Relaxed structures: Fm-3m KH(100) on F-43m CdS(110)

3 cells of KH(100) on 2 of CdS(110), with [011] along [1-10]; the film is strained by +4.2% and −1.7% in the plane and −0.2% along its normal. The learned potential PET-MAD placed the film on the substrate, for up to three pairs of terminations. DFT then relaxed up to 6 Å on each side of the interface, with the rest of the substrate held and the rest of the film rigid, and the same atoms of each slab alone.

The interface (22 Cd, 21 H, 21 K and 22 S atoms), relaxed in r2SCAN+rVV10:
86
Lattice="4.1451 0 0 0 11.7241 0 0 0 53.76" pbc="T T F"
S 2.08 1.59 6.747
S 2.08 7.452 6.747
Cd 0.007 0.443 7.395
Cd 0.007 6.305 7.395
Cd 2.078 2.964 8.844
Cd 2.078 8.827 8.844
S 0.005 4.418 9.013
S 0.005 10.28 9.013
S 2.076 1.511 10.984
S 2.076 7.373 10.984
Cd 0.003 0.048 11.078
Cd 0.003 5.91 11.078
Cd 2.072 2.931 13.088
S 0 4.396 13.088
Cd 2.072 8.793 13.088
S 0 10.258 13.088
Cd 0 0 15.161
S 2.072 1.466 15.161
Cd 0 5.862 15.161
S 2.072 7.327 15.161
Cd 2.072 2.931 17.233
S 0 4.396 17.233
Cd 2.072 8.793 17.233
S 0 10.258 17.233
Cd 0 0 19.306
S 2.072 1.466 19.306
Cd 0 5.862 19.306
S 2.072 7.327 19.306
Cd 2.072 2.931 21.379
S 0 4.396 21.379
Cd 2.072 8.793 21.379
S 0 10.258 21.379
S 2.045 1.449 23.435
S 2.045 7.307 23.415
Cd 4.118 11.719 23.45
Cd 4.117 5.849 23.456
Cd 2.019 2.934 25.483
S 4.092 4.391 25.523
Cd 2.019 8.744 25.479
S 4.092 10.24 25.529
Cd 4.07 0.032 27.511
S 1.991 7.338 27.539
S 2 1.548 27.585
Cd 4.062 5.88 27.576
H 4.052 5.053 29.274
H 4.058 11.298 29.322
K 4.081 2.536 29.57
K 1.977 9.654 29.58
K 1.967 6.445 30.399
H 4.04 8.154 30.678
H 1.894 2.445 32.519
K 3.984 0.286 32.751
K 3.978 4.372 33.047
K 3.987 8.328 33.143
H 1.916 10.291 33.128
H 1.91 6.159 33.154
H 3.979 0.437 35.836
K 1.906 2.391 35.836
H 3.979 4.345 35.836
K 1.906 6.299 35.836
H 3.979 8.253 35.836
K 1.906 10.207 35.836
K 3.979 0.437 38.641
H 1.906 2.391 38.641
K 3.979 4.345 38.641
H 1.906 6.299 38.641
K 3.979 8.253 38.641
H 1.906 10.207 38.641
H 3.979 0.437 41.447
K 1.906 2.391 41.447
H 3.979 4.345 41.447
K 1.906 6.299 41.447
H 3.979 8.253 41.447
K 1.906 10.207 41.447
K 3.987 0.445 44.245
H 1.903 2.395 44.249
K 3.987 4.353 44.245
H 1.903 6.303 44.249
K 3.987 8.261 44.245
H 1.903 10.211 44.249
H 3.973 0.435 47.003
K 1.906 2.391 47.049
H 3.973 4.343 47.003
K 1.906 6.299 47.049
H 3.973 8.251 47.003
K 1.906 10.207 47.049

The strained slab of Fm-3m KH(100) alone (21 H and 21 K atoms), relaxed in r2SCAN+rVV10:
42
Lattice="4.1451 0 0 0 11.7241 0 0 0 30.24" pbc="T T F"
K 1.884 2.412 6.721
K 1.882 6.332 6.709
K 1.875 10.229 6.734
H 3.947 0.466 6.78
H 3.943 4.364 6.761
H 3.943 8.277 6.77
K 3.954 0.455 9.537
H 1.874 2.416 9.526
K 3.951 4.367 9.531
H 1.873 6.318 9.522
K 3.95 8.265 9.529
H 1.876 10.224 9.528
H 3.954 0.445 12.318
K 1.882 2.399 12.318
H 3.954 4.353 12.318
K 1.882 6.307 12.318
H 3.954 8.261 12.318
K 1.882 10.215 12.318
K 3.954 0.445 15.123
H 1.882 2.399 15.123
K 3.954 4.353 15.123
H 1.882 6.307 15.123
K 3.954 8.261 15.123
H 1.882 10.215 15.123
H 3.954 0.445 17.928
K 1.882 2.399 17.928
H 3.954 4.353 17.928
K 1.882 6.307 17.928
H 3.954 8.261 17.928
K 1.882 10.215 17.928
K 3.963 0.453 20.727
H 1.879 2.403 20.731
K 3.963 4.361 20.727
H 1.879 6.311 20.731
K 3.963 8.269 20.727
H 1.879 10.22 20.731
H 3.949 0.443 23.485
K 1.881 2.399 23.531
H 3.949 4.351 23.485
K 1.881 6.307 23.531
H 3.949 8.259 23.485
K 1.881 10.215 23.531
